Relaxed point defects in Na2NiMg2Ga4Ti2Al18O41 (Cm)

Each is one defect in a periodic cell, named by the atoms that it adds and removes. Nearby atoms may have rearranged, and its site needn't be the most stable one. Unless it was free, the lattice is the bulk crystal's, which may come from another functional.

One interstitial He atom (Al72Ga16HeMg8Na8Ni4O164Ti8), relaxed in r2SCAN with the lattice free:
281
Lattice="-9.8596 5.7014 -0.004 19.7211 0.0031 0.0123 -1.7632 2.842 -25.0023" pbc="T T T"
O -0.1 2.848 -24.075
O 9.76 2.85 -24.069
O -5.03 5.699 -24.077
O 4.831 5.7 -24.071
O 4.985 2.849 -24.024
O 14.846 2.851 -24.018
O -2.699 4.106 -24.011
O 7.161 4.108 -24.005
O 2.231 4.441 -24.008
O 12.092 4.443 -24.002
O 0.056 5.7 -24.026
O 9.916 5.701 -24.02
O -7.629 6.957 -24.013
O 2.231 6.958 -24.007
O -2.699 7.292 -24.01
O 7.162 7.293 -24.004
Mg 3.156 2.848 -23.184
Mg 13.017 2.85 -23.179
Mg -1.774 5.699 -23.186
Mg 8.087 5.701 -23.181
Al 6.357 2.848 -22.718
Al 16.218 2.85 -22.713
Al 1.427 5.699 -22.721
Al 11.288 5.7 -22.715
Ga -0.067 2.847 -22.082
Ga 9.793 2.849 -22.076
Ga -4.997 5.698 -22.084
Ga 4.864 5.699 -22.078
O -4.07 4.214 -21.675
O 5.79 4.214 -21.668
O 0.861 4.331 -21.671
O 10.721 4.333 -21.666
O -9 7.064 -21.677
O 0.861 7.066 -21.67
O -4.069 7.182 -21.673
O 5.792 7.183 -21.668
O -1.866 2.846 -21.629
O 7.994 2.847 -21.622
O -6.796 5.697 -21.631
O 3.065 5.698 -21.624
O 3.016 2.846 -21.295
O 12.877 2.849 -21.291
O -1.914 5.697 -21.298
O 7.947 5.699 -21.293
Al -2.616 4.264 -20.429
Al 2.315 4.279 -20.426
Al 7.245 4.265 -20.424
Al 12.175 4.281 -20.421
Al -7.547 7.114 -20.433
Al -2.615 7.129 -20.427
Al 2.315 7.116 -20.427
Al 7.245 7.132 -20.422
O 6.65 2.847 -19.457
O 16.507 2.848 -19.454
O 1.719 5.698 -19.462
O 11.579 5.699 -19.455
O 1.629 2.844 -19.21
O 11.492 2.847 -19.206
O -1.041 4.279 -19.158
O 8.823 4.281 -19.155
O -3.3 5.695 -19.213
O 6.561 5.698 -19.21
O -5.97 7.129 -19.161
O -1.041 7.111 -19.151
O 3.891 7.132 -19.157
O 3.888 4.262 -19.147
O 13.751 4.264 -19.143
O 8.818 7.116 -19.146
Ga -0.092 2.845 -18.541
Ga 9.77 2.845 -18.537
Ga -5.019 5.696 -18.541
Ga 4.841 5.697 -18.539
Ti 3.397 2.839 -18.071
Ti 13.26 2.843 -18.067
Ti -1.531 5.692 -18.069
Ti 8.329 5.692 -18.069
Mg 1.694 5.695 -17.551
Mg 6.625 2.843 -17.545
Mg 16.484 2.846 -17.543
Mg 11.554 5.697 -17.544
O 4.78 2.838 -16.781
O 14.641 2.841 -16.772
O -0.147 5.688 -16.78
O 9.711 5.693 -16.778
O -0.046 2.846 -16.663
O 9.815 2.846 -16.661
O 2.531 4.118 -16.725
O 12.395 4.12 -16.722
O -2.393 4.414 -16.733
O 7.465 4.427 -16.737
O -4.976 5.699 -16.664
O 4.883 5.705 -16.663
O -2.398 6.964 -16.728
O 7.463 6.975 -16.72
O -7.322 7.268 -16.734
O 2.538 7.27 -16.732
Al 1.651 2.84 -15.621
Al 11.507 2.84 -15.627
Al -0.864 4.263 -15.564
Al 4.061 4.266 -15.573
Al 8.99 4.265 -15.558
Al 13.922 4.266 -15.562
Al -3.278 5.69 -15.622
Al 6.58 5.697 -15.621
Al -5.794 7.116 -15.561
Al -0.872 7.118 -15.559
Al 4.064 7.118 -15.558
Al 8.992 7.115 -15.565
O 0.772 4.2 -14.656
O 10.637 4.206 -14.666
O -4.157 4.314 -14.705
O 5.702 4.321 -14.712
O -4.154 7.057 -14.658
O 5.702 7.059 -14.65
O -9.082 7.16 -14.71
O 0.777 7.169 -14.696
O -1.614 2.834 -14.587
O 3.286 2.839 -14.624
O 8.225 2.847 -14.614
O 13.142 2.84 -14.617
O -6.545 5.685 -14.594
O -1.644 5.682 -14.628
O 3.313 5.687 -14.595
O 8.215 5.691 -14.623
Al 16.383 2.846 -14.132
Al 6.513 2.853 -14.136
Al 1.592 5.691 -14.142
Al 11.453 5.69 -14.14
Na 0.269 2.651 -12.796
Na 10.348 2.805 -12.764
Na -4.68 5.608 -12.806
Na 5.154 5.551 -12.805
He 8.612 1.731 -12.378
O 6.235 2.981 -12.447
O 16.138 2.959 -12.439
O 1.365 5.764 -12.449
O 11.189 5.754 -12.447
Na -1.267 5.363 -12.255
Na 3.597 2.795 -12.204
Na 13.554 2.766 -12.225
Na 8.498 5.56 -12.203
Al -3.338 2.869 -10.774
Al 6.507 2.876 -10.772
Al -8.274 5.713 -10.782
Al 1.59 5.719 -10.772
O 2.457 1.486 -10.253
O 2.456 4.242 -10.251
O 12.317 4.242 -10.251
O 7.366 1.406 -10.229
O 17.246 1.393 -10.249
O 12.321 1.491 -10.242
O -0.044 2.866 -10.205
O 4.822 2.861 -10.174
O 9.823 2.87 -10.189
O 14.694 2.861 -10.172
O -2.466 4.339 -10.246
O 7.392 4.34 -10.241
O -4.974 5.712 -10.203
O -0.103 5.711 -10.187
O 4.888 5.714 -10.196
O 9.759 5.713 -10.176
Al -0.867 1.446 -9.305
Al 4.062 1.426 -9.29
Al 13.926 1.428 -9.285
Al 8.989 1.451 -9.305
Al 1.596 2.864 -9.32
Al 11.458 2.866 -9.308
Al -5.797 4.296 -9.305
Al -0.864 4.282 -9.286
Al 4.062 4.298 -9.293
Al 8.997 4.28 -9.283
Al -3.335 5.72 -9.32
Al 6.528 5.716 -9.315
O 0.732 1.522 -8.163
O 10.593 1.521 -8.155
O -1.605 2.86 -8.166
O 3.224 2.862 -8.158
O 8.257 2.865 -8.154
O 13.091 2.865 -8.153
O 0.732 4.203 -8.157
O -4.198 4.371 -8.163
O 5.663 4.372 -8.155
O -6.537 5.711 -8.169
O -1.7 5.714 -8.16
O 3.325 5.713 -8.16
O 8.16 5.718 -8.155
O 5.655 1.351 -8.148
O 15.524 1.353 -8.149
O 10.596 4.207 -8.147
Ga -3.343 2.862 -7.523
Ga 6.518 2.861 -7.519
Ga -8.273 5.715 -7.524
Ga 1.587 5.714 -7.518
Ni -0.051 2.86 -6.898
Ni 9.811 2.861 -6.891
Ni -4.983 5.709 -6.899
Ni 4.88 5.712 -6.894
Ga 3.228 2.861 -6.266
Ga 13.089 2.863 -6.261
Ga -1.702 5.713 -6.269
Ga 8.159 5.714 -6.264
O 4.105 1.339 -5.604
O 13.967 1.341 -5.6
O -0.824 1.53 -5.608
O 9.037 1.532 -5.601
O -3.345 2.86 -5.616
O 1.475 2.86 -5.602
O 6.515 2.861 -5.61
O 11.336 2.862 -5.596
O -0.824 4.19 -5.608
O 9.037 4.192 -5.601
O -5.754 4.38 -5.609
O 4.107 4.382 -5.604
O -8.275 5.712 -5.617
O -3.455 5.711 -5.604
O 1.585 5.712 -5.612
O 6.406 5.713 -5.599
Al 0.777 1.406 -4.501
Al 10.638 1.408 -4.495
Al 5.708 1.463 -4.499
Al 15.569 1.464 -4.493
Al -1.733 2.859 -4.5
Al 8.127 2.861 -4.494
Al -4.152 4.257 -4.503
Al 0.778 4.313 -4.501
Al 5.709 4.258 -4.498
Al 10.638 4.315 -4.495
Al -6.663 5.71 -4.501
Al 3.197 5.711 -4.496
O 2.392 1.412 -3.6
O 12.253 1.413 -3.595
O 7.323 1.457 -3.598
O 17.183 1.458 -3.592
O 4.894 2.86 -3.593
O 14.754 2.861 -3.587
O -2.537 4.263 -3.603
O 2.393 4.307 -3.6
O 7.323 4.264 -3.597
O 12.253 4.309 -3.593
O -0.036 5.711 -3.595
O 9.825 5.712 -3.589
O -0.059 2.859 -3.5
O 9.802 2.861 -3.494
O -4.988 5.71 -3.502
O 4.872 5.711 -3.496
Al 3.221 2.86 -3.037
Al 13.081 2.861 -3.031
Al -1.709 5.71 -3.039
Al 8.151 5.712 -3.033
Al -0.052 2.858 -1.684
Al 9.809 2.86 -1.679
Al -4.981 5.709 -1.686
Al 4.879 5.711 -1.681
O 3.24 2.859 -1.219
O 13.1 2.86 -1.214
O -1.69 5.709 -1.221
O 8.17 5.711 -1.215
O 5.764 1.408 -1.073
O 15.624 1.409 -1.067
O 0.833 1.458 -1.076
O 10.694 1.459 -1.07
O -4.097 4.309 -1.078
O 0.834 4.258 -1.075
O 5.764 4.31 -1.072
O 10.694 4.26 -1.069
O -1.676 2.858 -1.034
O 8.185 2.859 -1.028
O -6.606 5.708 -1.036
O 3.255 5.71 -1.03
Al 2.466 1.434 -0.126
Al 7.397 1.431 -0.123
Al 12.327 1.436 -0.121
Al 17.257 1.433 -0.117
Ti -4.891 2.857 -0.131
Ti 4.969 2.859 -0.124
Al -2.463 4.285 -0.128
Al 2.467 4.282 -0.125
Al 7.397 4.286 -0.122
Al 12.327 4.283 -0.119
Ti -9.821 5.708 -0.133
Ti 0.039 5.709 -0.127
